Relaxed crystal structures

CuZrSbO5 (R3m), relaxed in r2SCAN+rVV10:
{"group": "R3m", "cell": {"a": 3.48, "c": 26.22}, "sites": [["Cu", "3a", 0, 0, 0], ["Zr", "3a", 0, 0, 0.2195], ["Sb", "3a", 0, 0, 0.4302], ["O", "3a", 0, 0, 0.1342], ["O", "3a", 0, 0, 0.3521], ["O", "3a", 0, 0, 0.5274], ["O", "3a", 0, 0, 0.7474], ["O", "3a", 0, 0, 0.9227]]}

CuZrSbO5 (Cmc21), relaxed in r2SCAN+rVV10:
{"group": "Cmc2_1", "cell": {"a": 3.908, "b": 10.303, "c": 10.608}, "sites": [["Cu", "4a", 0, 0.169, 0.25], ["Zr", "4a", 0, 0.1475, 0.5766], ["Sb", "4a", 0, 0.1268, 0.9379], ["O", "4a", 0, 0.8012, 0.2664], ["O", "4a", 0, 0.0461, 0.1098], ["O", "4a", 0, 0.0549, 0.3964], ["O", "4a", 0, 0.2981, 0.0389], ["O", "4a", 0, 0.3302, 0.4557]]}

CuZrSbO5 (Cc), relaxed in r2SCAN+rVV10:
{"group": "Cc", "cell": {"a": 10.797, "b": 5.267, "c": 7.349, "beta": 111.59}, "sites": [["Sb", "4a", 0.005, 0.0164, 0], ["Zr", "4a", 0.3755, 0.0008, 0.7346], ["Cu", "4a", 0.6981, 0.0017, 0.1517], ["O", "4a", -0.0074, 0.1603, 0.2461], ["O", "4a", 0.1826, 0.1216, 0.6319], ["O", "4a", 0.4076, 0.1986, 0.0135], ["O", "4a", 0.5645, 0.1656, 0.425], ["O", "4a", 0.8279, 0.1839, 0.8628]]}

CuZrSbO5 (P1), relaxed in r2SCAN+rVV10:
{"group": "P1", "cell": {"a": 3.82, "b": 6.868, "c": 14.868, "alpha": 91.12, "beta": 92.31, "gamma": 90.59}, "sites": [["Cu", "1a", 0, 0, 0], ["Cu", "1a", 0.0066, 0.4939, 0.9879], ["Cu", "1a", 0.4178, 0.6385, 0.4819], ["Cu", "1a", 0.5329, 0.0543, 0.481], ["Zr", "1a", 0.4443, 0.7447, 0.8524], ["Zr", "1a", 0.5297, 0.2479, 0.1382], ["Zr", "1a", 0.8996, 0.8763, 0.6358], ["Zr", "1a", 0.9638, 0.3973, 0.3499], ["Sb", "1a", 0.1724, 0.9388, 0.3311], ["Sb", "1a", 0.3082, 0.209, 0.8196], ["Sb", "1a", 0.6714, 0.7223, 0.1598], ["Sb", "1a", 0.7825, 0.4097, 0.6636], ["O", "1a", 0.0267, 0.685, 0.396], ["O", "1a", 0.0698, 0.2546, 0.0673], ["O", "1a", 0.176, 0.7379, 0.1818], ["O", "1a", 0.199, 0.1987, 0.2479], ["O", "1a", 0.2695, 0.9511, 0.7471], ["O", "1a", 0.2875, 0.3747, 0.6978], ["O", "1a", 0.3255, 0.4607, 0.8842], ["O", "1a", 0.3527, 0.8608, 0.568], ["O", "1a", 0.3987, 0.0343, 0.9173], ["O", "1a", 0.474, 0.4099, 0.4098], ["O", "1a", 0.5944, 0.5305, 0.0625], ["O", "1a", 0.6373, 0.9615, 0.0893], ["O", "1a", 0.6938, 0.476, 0.2313], ["O", "1a", 0.7037, 0.8973, 0.2672], ["O", "1a", 0.7625, 0.6673, 0.7386], ["O", "1a", 0.7839, 0.1563, 0.6029], ["O", "1a", 0.8024, 0.2471, 0.787], ["O", "1a", 0.8284, 0.5896, 0.5669], ["O", "1a", 0.9109, 0.128, 0.4107], ["O", "1a", 0.9206, 0.7594, 0.9181]]}

CuZrSbO5 (P21/c), relaxed in r2SCAN+rVV10:
{"group": "P2_1/n", "cell": {"a": 13.356, "b": 4.979, "c": 5.68, "beta": 102.01}, "sites": [["Zr", "4e", 0.1357, 0.2113, 0.2714], ["Sb", "4e", 0.1561, 0.7148, 0.8], ["Cu", "4e", 0.0114, 0.7559, 0.2923], ["O", "4e", -0.0192, 0.1224, 0.2264], ["O", "4e", 0.1087, 0.5327, 0.4903], ["O", "4e", 0.1075, 0.4083, 0.9602], ["O", "4e", 0.2915, 0.3839, 0.3814], ["O", "4e", 0.2955, 0.5322, 0.8683]]}

CuZrSbO5 (P-1), relaxed in r2SCAN+rVV10:
{"group": "P-1", "cell": {"a": 32.037, "b": 5.225, "c": 5.439, "alpha": 89.95, "beta": 86.77, "gamma": 85.84}, "sites": [["O", "2i", -0.0003, 0.1279, 0.2498], ["Cu", "2i", -0.0001, 0.7509, 0.2513], ["Sb", "2i", 0.0595, 0.2234, 0.2126], ["Sb", "2i", 0.0604, 0.7228, 0.7125], ["O", "2i", 0.045, 0.5451, 0.4075], ["O", "2i", 0.0449, 0.4154, 0.907], ["O", "2i", 0.0749, 0.9025, 0.018], ["O", "2i", 0.0747, 0.0326, 0.518], ["O", "2i", 0.1204, 0.5741, 0.6766], ["O", "2i", 0.1194, 0.322, 0.1746], ["Cu", "2i", 0.1201, 0.1978, 0.6733], ["Cu", "2i", 0.1199, 0.6986, 0.1772], ["Sb", "2i", 0.1807, 0.6702, 0.6384], ["Sb", "2i", 0.1787, 0.1722, 0.1388], ["O", "2i", 0.1649, 0.9919, 0.8324], ["O", "2i", 0.1637, 0.8669, 0.3394], ["O", "2i", 0.1954, 0.3503, 0.4416], ["O", "2i", 0.1952, 0.4796, 0.9444], ["O", "2i", 0.2363, 0.0161, 0.1037], ["O", "2i", 0.2427, 0.7677, 0.5999], ["Cu", "2i", 0.2435, 0.6478, 0.0922], ["Cu", "2i", 0.2427, 0.1385, 0.5864], ["Zr", "2i", 0.2973, 0.0902, 0.0319], ["Sb", "2i", 0.3015, 0.6061, 0.5354], ["O", "2i", 0.2849, 0.4279, 0.2478], ["O", "2i", 0.2846, 0.3164, 0.7403], ["O", "2i", 0.3274, 0.7538, 0.8292], ["O", "2i", 0.3263, 0.9001, 0.3454], ["O", "2i", 0.3577, 0.2236, 0.0168], ["O", "2i", 0.3576, 0.413, 0.5094], ["Zr", "2i", 0.3855, 0.0873, 0.3466], ["Zr", "2i", 0.3859, 0.5142, 0.8512], ["O", "2i", 0.413, 0.8033, 0.5806], ["O", "2i", 0.4125, 0.7776, 0.0821], ["O", "2i", 0.4295, 0.2805, 0.6216], ["O", "2i", 0.4307, 0.2823, 0.1221], ["Zr", "2i", 0.4565, 0.9808, 0.8441], ["Zr", "2i", 0.4564, 0.559, 0.3453], ["O", "2i", 0.4893, 0.6801, 0.6603], ["O", "2i", 0.4893, 0.8293, 0.1602]]}

CuZrSbO5 (P21/c), relaxed in r2SCAN+rVV10:
{"group": "P2_1/c", "cell": {"a": 13.818, "b": 5.064, "c": 5.307, "beta": 94.81}, "sites": [["Cu", "4e", -0.0178, 0.0633, 0.7358], ["O", "4e", 0.0886, 0.8604, 0.8877], ["O", "4e", 0.1793, 0.3327, 0.0046], ["Sb", "4e", 0.2139, 0.0041, 0.8293], ["O", "4e", 0.2793, 0.6782, 0.6506], ["O", "4e", 0.3497, 0.3541, 0.3495], ["Zr", "4e", 0.4148, 0.0262, 0.2195], ["O", "4e", 0.4828, 0.756, 0.4758]]}

CuZrSbO5 (Cc), relaxed in r2SCAN+rVV10:
{"group": "Cc", "cell": {"a": 56.071, "b": 4.955, "c": 5.316, "beta": 85.29}, "sites": [["Sb", "4a", 0.2867, 0.7731, 0.842], ["O", "4a", 0.261, -0.0515, 0.1173], ["O", "4a", 0.2575, 0.4395, 0.2711], ["Zr", "4a", 0.2401, 0.7633, 0.4509], ["O", "4a", 0.2167, 0.9741, 0.2346], ["O", "4a", 0.2109, 0.4557, 0.1145], ["Zr", "4a", 0.1942, 0.7651, -0.0508], ["O", "4a", 0.1711, -0.0281, 0.2129], ["O", "4a", 0.1642, 0.4495, 0.3532], ["Zr", "4a", 0.148, 0.7607, 0.5433], ["O", "4a", 0.1254, 0.968, 0.3131], ["O", "4a", 0.1182, 0.4592, 0.2028], ["Zr", "4a", 0.1025, 0.7688, 0.024], ["O", "4a", 0.0833, 0.0703, 0.2146], ["O", "4a", 0.0677, 0.4508, 0.5046], ["Sb", "4a", 0.0521, 0.7526, 0.7237], ["O", "4a", 0.0398, 0.0512, -0.0521], ["O", "4a", 0.022, 0.5723, 0.8238], ["Sb", "4a", 0.9998, 0.7162, 0.1876], ["O", "4a", 0.9824, 0.4041, 0.0377], ["O", "4a", 0.9629, 0.9513, 0.8985], ["Sb", "4a", 0.9486, 0.239, 0.1255], ["O", "4a", 0.9396, 0.5588, 0.3248], ["O", "4a", 0.9164, 0.0759, 0.1204], ["Cu", "4a", 0.9054, 0.2567, 0.8148], ["O", "4a", 0.8897, 0.5339, 0.0591], ["Cu", "4a", 0.8782, 0.2463, 0.2958], ["O", "4a", 0.863, -0.0173, 0.543], ["Cu", "4a", 0.8509, 0.2562, 0.7905], ["O", "4a", 0.8359, 0.509, 0.0443], ["Cu", "4a", 0.8218, 0.2541, 0.3006], ["O", "4a", 0.8043, 0.9983, 0.5606]]}

CuZrSbO5 (Cc), relaxed in r2SCAN+rVV10:
{"group": "Cc", "cell": {"a": 54.138, "b": 5.082, "c": 5.331, "beta": 91.2}, "sites": [["Zr", "4a", 0.1015, 0.7671, 0.166], ["O", "4a", 0.1146, 0.4361, 0.3497], ["O", "4a", 0.1231, 0.9511, 0.4682], ["Zr", "4a", 0.1479, 0.7644, 0.7377], ["O", "4a", 0.1607, 0.432, 0.5768], ["O", "4a", 0.1702, 0.9639, 0.4416], ["Zr", "4a", 0.1947, 0.7657, 0.1894], ["O", "4a", 0.2078, 0.4346, 0.3603], ["O", "4a", 0.2169, 0.962, 0.4943], ["Zr", "4a", 0.2419, 0.7749, 0.762], ["O", "4a", 0.2564, 0.4481, 0.586], ["O", "4a", 0.2631, 0.9719, 0.4858], ["Sb", "4a", 0.2885, 0.7495, 0.1919], ["O", "4a", 0.3021, 0.6419, 0.8339], ["O", "4a", 0.3278, 0.0567, 0.0083], ["Sb", "4a", 0.3382, 0.7509, 0.8099], ["O", "4a", 0.3485, 0.4412, 0.6148], ["O", "4a", 0.3723, 0.9, 0.7677], ["Sb", "4a", 0.3919, 0.7928, 0.4262], ["O", "4a", 0.4121, 0.083, 0.5934], ["O", "4a", 0.4312, 0.5505, 0.7403], ["Sb", "4a", 0.4448, 0.2551, 0.5297], ["O", "4a", 0.4568, 0.9406, 0.3409], ["O", "4a", 0.478, 0.4008, 0.556], ["Cu", "4a", 0.4896, 0.2543, -0.1314], ["O", "4a", 0.5113, 0.9181, 0.6116], ["Cu", "4a", 0.5149, 0.2512, 0.437], ["O", "4a", 0.5234, 0.5771, 0.262], ["Cu", "4a", 0.5424, 0.2531, 0.0081], ["O", "4a", 0.566, 0.9145, 0.7334], ["Cu", "4a", 0.5669, 0.2487, 0.5688], ["O", "4a", 0.5764, 0.5589, 0.3775]]}

CuZrSbO5 (Pc), relaxed in r2SCAN+rVV10:
{"group": "Pc", "cell": {"a": 28.276, "b": 4.9, "c": 5.303, "beta": 89.72}, "sites": [["O", "2a", 0.519, 0.9588, 0.3], ["O", "2a", 0.4747, 0.4081, 0.423], ["Zr", "2a", 0.4672, 0.7784, 0.5734], ["O", "2a", 0.4241, 0.9435, 0.2894], ["O", "2a", 0.3922, 0.3984, 0.147], ["Zr", "2a", 0.3781, 0.7668, 0.0007], ["O", "2a", 0.3327, 0.9478, 0.2795], ["O", "2a", 0.3071, 0.4113, 0.4191], ["Zr", "2a", 0.2886, 0.768, 0.5745], ["O", "2a", 0.2413, 0.9523, 0.3039], ["O", "2a", 0.2203, 0.4355, 0.1767], ["Zr", "2a", 0.1984, 0.7709, 0.001], ["O", "2a", 0.1535, 0.0392, 0.203], ["O", "2a", 0.123, 0.4595, 0.4539], ["Sb", "2a", 0.0964, 0.7573, 0.6651], ["O", "2a", 0.0655, 0.0286, 0.9001], ["O", "2a", 0.0335, 0.5704, 0.7334], ["Sb", "2a", -0.0052, 0.7207, 0.0587], ["O", "2a", 0.955, 0.4052, -0.0886], ["O", "2a", 0.9112, 0.9328, 0.7761], ["Sb", "2a", 0.8912, 0.2542, -0.0309], ["O", "2a", 0.8653, 0.5611, 0.17], ["O", "2a", 0.8241, 0.1037, 0.0258], ["Sb", "2a", 0.7882, 0.2135, 0.378], ["O", "2a", 0.7428, 0.9759, 0.1739], ["Cu", "2a", 0.71, 0.2536, -0.0698], ["O", "2a", 0.6846, 0.4845, 0.1897], ["Cu", "2a", 0.6542, 0.2543, 0.4512], ["O", "2a", 0.6291, -0.0158, 0.2136], ["Cu", "2a", 0.5993, 0.2479, -0.0229], ["O", "2a", 0.5744, 0.4743, 0.2459], ["Cu", "2a", 0.5422, 0.2607, 0.5195]]}

CuZrSbO5 (P21/c), relaxed in r2SCAN+rVV10:
{"group": "P2_1/c", "cell": {"a": 5.408, "b": 14.553, "c": 9.719, "beta": 90.62}, "sites": [["Cu", "4e", 0.0922, 0.0479, 0.3992], ["Cu", "4e", 0.407, 0.0267, 0.6046], ["Zr", "4e", 0.0493, 0.5919, 0.6106], ["Zr", "4e", 0.4601, 0.0844, 0.1223], ["Sb", "4e", 0.1737, 0.2144, 0.6387], ["Sb", "4e", 0.3285, 0.7037, 0.1066], ["O", "4e", 0.0429, 0.6548, 0.999], ["O", "4e", 0.1041, 0.7235, 0.7267], ["O", "4e", 0.1536, 0.1661, 0.0479], ["O", "4e", 0.2251, 0.106, 0.749], ["O", "4e", 0.243, 0.5034, 0.7393], ["O", "4e", 0.2512, 0.5008, 0.4697], ["O", "4e", 0.2956, 0.586, 0.2046], ["O", "4e", 0.346, 0.6723, 0.5245], ["O", "4e", 0.4032, 0.2085, 0.2501], ["O", "4e", 0.4495, 0.1568, 0.5333]]}

CuZrNbO5 (P21/c), no spin, relaxed in r2SCAN+rVV10:
{"group": "P2_1/c", "cell": {"a": 5.41, "b": 14.404, "c": 9.78, "beta": 91.62}, "sites": [["Cu", "4e", 0.0935, 0.0488, 0.3963], ["Cu", "4e", 0.4082, 0.0279, 0.6082], ["Zr", "4e", 0.0525, 0.5942, 0.6065], ["Zr", "4e", 0.4597, 0.0859, 0.1215], ["Nb", "4e", 0.1442, 0.2131, 0.6487], ["Nb", "4e", 0.3514, 0.6983, 0.0988], ["O", "4e", 0.0421, 0.6528, 1.002], ["O", "4e", 0.1222, 0.7238, 0.7302], ["O", "4e", 0.1528, 0.1668, 0.0466], ["O", "4e", 0.2344, 0.1104, 0.7596], ["O", "4e", 0.2415, 0.5045, 0.7415], ["O", "4e", 0.2506, 0.5023, 0.4734], ["O", "4e", 0.2958, 0.5831, 0.208], ["O", "4e", 0.3462, 0.6756, 0.5185], ["O", "4e", 0.3944, 0.2082, 0.2546], ["O", "4e", 0.4426, 0.1577, 0.5381]]}

CuZrNbO5 (P21/c), no spin, relaxed in r2SCAN+rVV10:
{"group": "P2_1/c", "cell": {"a": 14.151, "b": 5.063, "c": 5.407, "beta": 101.39}, "sites": [["Cu", "4e", -0.0022, 0.0879, 0.7648], ["O", "4e", 0.0942, 0.8458, 0.744], ["O", "4e", 0.1865, 0.3032, -0.0521], ["Nb", "4e", 0.2174, -0.0118, 0.7272], ["O", "4e", 0.2827, 0.6856, 0.5995], ["O", "4e", 0.3493, 0.3388, 0.3221], ["Zr", "4e", 0.416, 0.0308, 0.1934], ["O", "4e", 0.4798, 0.7554, 0.4649]]}
